Relaxed point defects in TeWO6 (R-3)

Each is one defect in a periodic cell, named by the atoms that it adds and removes. Nearby atoms may have rearranged, and its site needn't be the most stable one. Unless it was free, the lattice is the bulk crystal's, which may come from another functional.

One O vacancy (O47Te8W8), relaxed in r2SCAN+U:
63
Lattice="5.0657 8.7741 0 5.0657 -8.7741 0 0 5.8494 -8.7442" pbc="T T T"
Te 5.071 -2.837 -8.688
Te 7.596 1.553 -8.69
Te 5.063 5.959 -8.68
O 1.906 2.913 -7.669
O 6.61 9.069 -7.655
O 4.511 -1.368 -7.636
O 6.607 0.372 -7.565
O 4.004 1.269 -7.622
O 7.088 3.022 -7.587
O 9.147 4.753 -7.585
O 6.591 5.672 -7.587
O 4.519 7.396 -7.585
O 4.101 10.073 -7.646
O 4.01 4.823 -7.499
O 1.554 5.684 -7.528
W 2.433 4.248 -6.675
W 5.053 0.078 -6.501
W 7.605 4.486 -6.503
W 5.068 8.902 -6.5
O 5.513 1.611 -5.47
O 3.573 8.693 -5.464
O 5.685 10.393 -5.476
O 5.968 -1.055 -5.396
O 3.482 -0.165 -5.433
O 8.633 3.293 -5.433
O 3.507 3.419 -5.396
O 6.078 4.215 -5.406
O 1.037 4.277 -5.395
O 8.134 5.947 -5.421
O 6.05 7.685 -5.396
Te 2.607 7.236 -4.449
Te 5.08 -5.755 -4.32
Te 2.531 -1.369 -4.317
Te 5.071 3.036 -4.31
O 7.159 -0.045 -3.316
O 9.149 1.756 -3.303
O 6.608 2.655 -3.264
O 4.532 4.5 -3.25
O 4.513 -4.324 -3.215
O 4.07 -1.649 -3.219
O 2.003 0.09 -3.207
O 4.047 1.84 -3.245
O 1.527 2.754 -3.21
O 6.644 6.196 -3.202
O 4.166 7.161 -3.157
O 6.593 -2.578 -3.107
W 7.614 1.4 -2.236
W 5.071 -2.847 -2.135
W 2.536 1.552 -2.131
W 5.083 5.968 -2.122
O 8.63 0.27 -1.095
O 6.091 1.205 -1.106
O 8.219 2.875 -1.142
O 6.083 4.656 -1.096
O 3.543 5.656 -1.052
O 6.041 -4.05 -0.997
O 3.498 -3.162 -1.038
O 5.521 -1.409 -0.958
O 3.536 0.363 -1.039
O 1.005 1.269 -1.033
O 3.054 3.009 -1.042
O 5.674 7.357 -0.948
Te 7.627 4.285 -0.088
